Relaxed surfaces of CuPTiBeN4 (I-4)

Miller indices refer to the conventional cell with roughly a = 4.4 Å, c = 7.9 Å. A slab's termination, or an adsorbate's site, needn't be the most stable one. Unless it was free, the lattice is the bulk crystal's, which may come from another functional.

A (101) slab (3 Be, 3 Cu, 12 N, 3 P and 3 Ti atoms), relaxed in r2SCAN with the first 8 atoms held:
24
Lattice="4.3654 0 0 -2.1827 4.5838 0 0 0 25.6509" pbc="T T F"
N 0.853 1.061 11.189
Ti 0 4.277 11.583
N -0.998 2.752 12.269
P 0 1.466 12.543
N 3.512 0.11 12.944
Be 2.183 3.238 13.503
N 0.998 1.939 13.77
Cu 2.183 0.426 14.462
N 0.972 3.074 7.464
Ti 2.176 1.745 7.762
N 1.256 0.255 8.424
P 0.05 3.538 8.715
N -0.849 2.185 9.095
Be 0.019 0.719 9.649
N 1.019 4.017 9.973
Cu 2.203 2.465 10.59
N -1.328 3.56 15.015
Ti -0.007 2.203 15.422
N 3.386 0.651 16.105
P 2.253 3.97 16.446
N 1.423 2.563 16.793
Be 2.028 1.04 17.013
N -1.188 4.5 17.635
Cu 0.059 3.178 17.922

A (110) slab (8 Be, 8 Cu, 32 N, 8 P and 8 Ti atoms), relaxed in r2SCAN:
64
Lattice="6.1736 0 0 0 8.0616 0 0 0 27.0472" pbc="T T F"
N 0.574 3.47 7.418
Ti 1.776 5.437 7.38
N 2.638 6.967 7.576
Be 0.985 2.02 7.798
N 1.631 0.984 8.793
N 4.849 4.946 8.847
P 2.97 8.024 8.815
N 4.251 0.907 8.902
P 0.025 4.038 8.851
Cu 6.016 0.222 9.006
Cu 3.079 4.256 9.104
N 1.287 5.106 9.176
N 6.083 2.915 10.075
N 2.917 7.052 10.192
Be 4.56 1.932 10.286
Ti 4.638 6.132 10.365
Ti 1.557 1.993 10.513
Be 1.524 6.11 10.526
N 3.178 3.035 10.671
N 0.101 7.091 10.716
N 4.847 1.003 11.869
Cu 6.157 3.965 11.888
N 1.769 5.022 11.92
P 6.153 0.01 12.021
P 3.101 4.051 11.986
N 4.41 5.055 12.022
Cu 3.075 8.059 11.959
N 1.299 1.001 12.141
N 3.005 3.043 13.293
N 6.059 7.072 13.326
Ti 4.636 2.024 13.502
Ti 1.538 6.054 13.546
Be 4.629 6.058 13.485
Be 1.544 2.027 13.562
N 0.115 3.041 13.721
N 3.169 7.074 13.755
N 4.874 5.031 14.906
N 1.763 1.025 15.025
P 0.02 4.041 15.026
P 3.073 0.02 15.062
N 4.405 0.991 15.127
Cu 3.099 4.029 15.088
N 1.327 5.034 15.178
Cu 0.017 7.996 15.16
N 6.072 3.06 16.331
N 2.996 7.065 16.377
Be 4.649 2.079 16.521
Ti 4.616 6.024 16.534
Ti 1.536 2.101 16.682
Be 1.614 5.962 16.762
N 3.257 3.022 16.855
N 0.09 6.946 16.972
Cu 3.095 0.225 17.943
N 4.886 1.076 17.872
Cu 0.158 4.253 18.042
N 1.922 4.938 18.145
P 6.149 0.007 18.197
N 1.324 0.916 18.2
P 3.203 3.993 18.232
N 4.542 5.015 18.254
Be 5.189 6.05 19.249
N 3.536 2.936 19.471
N 5.599 7.5 19.629
Ti 4.398 1.407 19.668

A (112) slab (5 Be, 5 Cu, 20 N, 5 P and 5 Ti atoms), relaxed in r2SCAN with the first 16 atoms held:
40
Lattice="5.077 0 0 0 6.1736 0 0 0 26.8404" pbc="T T F"
N 1.322 2.985 12.138
N 3.791 4.865 12.251
N 3.667 1.309 12.414
N 1.037 0.102 12.51
P 4.524 0 12.941
Be 1.985 1.543 12.941
Cu 4.524 3.087 12.941
Ti 1.985 4.63 12.941
N 4.522 6.071 14.589
N 1.914 1.778 14.702
N 1.79 4.396 14.864
N 4.237 3.189 14.961
Cu 2.647 0 15.392
Ti 0.108 1.543 15.392
P 2.647 3.087 15.392
Be 0.108 4.63 15.392
N 2.485 4.849 7.547
N 2.44 1.279 7.606
Cu 2.845 3.052 7.592
N 4.882 0.027 7.663
Ti 0.678 4.607 7.994
P 3.273 0.023 8.084
Be 0.936 1.143 8.243
N 0.628 1.798 9.764
N 3.285 6.075 9.762
N 0.501 4.392 9.925
N 2.954 3.19 10.118
Ti 3.884 1.575 10.498
P 1.379 3.098 10.483
Be 3.888 4.63 10.503
Cu 1.37 6.153 10.489
N 5.073 4.858 16.977
N 2.656 2.988 17.069
N 4.91 1.321 17.35
Be 3.201 1.455 17.52
Cu 0.724 3.103 17.538
N 2.233 0.086 17.759
P 0.581 6.087 17.927
Ti 3.529 4.744 18.169
N 4.808 5.597 19.232

A (102) slab (7 Be, 7 Cu, 28 N, 7 P and 7 Ti atoms), relaxed in r2SCAN with the first 24 atoms held:
56
Lattice="4.3654 0 0 0 11.8834 0 0 0 23.9071" pbc="T T F"
N 3.181 10.332 10.311
N 3.512 1.322 10.42
P 0 2.734 10.478
Ti 0 5.705 10.478
N 3.036 7.127 10.546
Cu 0 8.676 10.478
Be 0 11.647 10.478
N 3.367 4.04 10.634
N 0.998 2.786 11.792
N 1.329 5.66 11.9
Cu 2.183 1.131 11.959
Be 2.183 4.102 11.959
P 2.183 7.072 11.959
Ti 2.183 10.043 11.959
N 0.853 11.465 12.027
N 1.185 8.378 12.115
N 3.181 7.124 13.273
Ti 0 2.498 13.439
Cu 0 5.469 13.439
Be 0 8.44 13.439
N 3.512 9.998 13.381
P 0 11.411 13.439
N 3.036 3.919 13.508
N 3.367 0.833 13.596
N 3.615 4.438 7.205
N 3.238 1.624 7.515
Ti 4.36 8.812 7.518
N 3.324 7.209 7.606
Cu 4.209 0.006 7.704
Be 4.126 2.958 7.735
N 3.16 10.16 7.651
P 4.053 5.782 7.824
N 0.993 5.989 8.793
Ti 2.153 1.401 8.901
N 1.316 8.832 8.924
Cu 2.267 4.416 8.96
Be 2.135 7.322 8.985
P 2.199 10.246 8.986
N 0.863 2.913 9.069
N 1.209 11.524 9.068
N 1.012 11.402 14.757
Be 2.213 0.889 14.939
N 1.333 2.444 14.902
Ti 2.138 6.822 14.91
P 2.222 3.839 15.005
N 0.896 8.32 14.968
Cu 2.292 9.757 15.013
N 1.182 5.184 15.091
Be 4.168 5.264 16.05
P 4.056 8.352 16.06
Cu 4.124 2.208 16.212
N 3.244 3.966 16.206
N 3.489 6.87 16.303
N 3.11 0.573 16.39
Ti 0.175 11.454 16.523
N 3.705 9.658 16.829
